Relaxed crystal structures

CdCl2·2H2O (C2/m), relaxed in r2SCAN+D4:
{"group": "C2/m", "cell": {"a": 7.32, "b": 9.053, "c": 3.779, "beta": 98.09}, "sites": [["Cd", "2a", 0, 0, 0], ["O", "4g", 0, 0.2517, 0], ["H", "8j", 0.0811, 0.3156, 0.1579], ["Cl", "4i", 0.2507, 0, 0.5626]]}

Cd(OH)Cl (P63mc), relaxed in r2SCAN+D4:
{"group": "P6_3mc", "cell": {"a": 3.679, "c": 10.13}, "sites": [["Cd", "2b", "1/3", "2/3", 0], ["Cl", "2b", "1/3", "2/3", 0.3323], ["O", "2a", 0, 0, 0.0773], ["H", "2a", 0, 0, 0.1729]]}

Cd(OH)Cl (P3m1), relaxed in r2SCAN+D4:
{"group": "P3m1", "cell": {"a": 3.658, "c": 5.137}, "sites": [["Cd", "1b", "1/3", "2/3", 0], ["Cl", "1c", "2/3", "1/3", 0.6707], ["O", "1a", 0, 0, 0.16], ["H", "1a", 0, 0, 0.3484]]}

(H3O)GeCl3 (R3), relaxed in r2SCAN+D4:
{"group": "R3", "cell": {"a": 6.933, "c": 11.6}, "sites": [["Ge", "3a", 0, 0, 0.462], ["Cl", "9b", 0.2449, 0.3178, 0.3539], ["O", "3a", 0, 0, 0.9584], ["H", "9b", 0.8555, 0.9875, 0.9847]]}

(H3O)GeCl3 (R3), relaxed in r2SCAN+D4:
{"group": "R3", "cell": {"a": 7.037, "c": 11.544}, "sites": [["Ge", "3a", 0, 0, 0.462], ["Cl", "9b", 0.2541, 0.305, 0.3522], ["O", "3a", 0, 0, 0.0975], ["H", "9b", 0.8596, 0.9913, 0.0696]]}

(H3O)GeCl3 (R3), relaxed in r2SCAN+D4:
{"group": "R3", "cell": {"a": 6.846, "c": 11.576}, "sites": [["Ge", "3a", 0, 0, 0.462], ["Cl", "9b", 0.7428, 0.6882, 0.3549], ["O", "3a", 0, 0, 0.7846], ["H", "9b", 0.14, 0.0028, 0.7539]]}

Hg2(OH)Cl (Cm), relaxed in r2SCAN:
{"group": "Im", "cell": {"a": 4.891, "b": 3.894, "c": 11.136, "beta": 96.56}, "sites": [["Hg", "2a", 0.02, 0, 0.123], ["Hg", "2a", -0.0817, 0, 0.8923], ["Cl", "2a", 1.037, 0, 0.6794], ["O", "2a", 0.1174, 0, 0.3153], ["H", "2a", 0.9469, 0, 0.3514]]}

Hg2(OH)Cl (P21/m), relaxed in r2SCAN+D4:
{"group": "P2_1/m", "cell": {"a": 4.81, "b": 3.941, "c": 10.424, "beta": 86.26}, "sites": [["Hg", "2e", 0.1951, 0.25, 0.1149], ["Hg", "2e", 0.2823, 0.25, 0.3544], ["Cl", "2e", 0.2476, 0.25, 0.5926], ["O", "2e", 0.1424, 0.25, 0.9144], ["H", "2e", 0.3127, 0.25, 0.8599]]}

HgCl·H2O (C2), relaxed in r2SCAN+D4:
{"group": "C2", "cell": {"a": 11.887, "b": 4.105, "c": 7.902, "beta": 120.83}, "sites": [["Hg", "4c", 0.123, 0, 0.0634], ["Cl", "4c", 0.3608, 0.0028, 0.2209], ["O", "4c", 0.1782, 0.5007, 0.3854], ["H", "4c", 0.0983, 0.5047, 0.3897], ["H", "4c", 0.2309, 0.6844, 0.4703]]}

Hg4(OH)Cl3 (Pm), relaxed in r2SCAN+D4:
{"group": "Pm", "cell": {"a": 4.803, "b": 4.021, "c": 11.049, "beta": 94.14}, "sites": [["Hg", "1a", 0.02, 0, 0.123], ["Hg", "1a", 0.9645, 0, 0.8917], ["Cl", "1a", -0.072, 0, 0.668], ["O", "1a", 0.0889, 0, 0.3161], ["H", "1a", 0.9082, 0, 0.3493], ["Hg", "1b", 0.3732, 0.5, 0.3924], ["Hg", "1b", 0.4186, 0.5, 0.6248], ["Cl", "1b", 0.5311, 0.5, 0.1836], ["Cl", "1b", 0.4606, 0.5, 0.8469]]}

WOCl4 (I4), relaxed in rev-vdW-DF2:
{"group": "I4", "cell": {"a": 8.487, "c": 3.897}, "sites": [["W", "2a", 0, 0, 0], ["O", "2a", 0, 0, 0.4507], ["Cl", "8c", 0.2602, 0.0704, 0.9312]]}
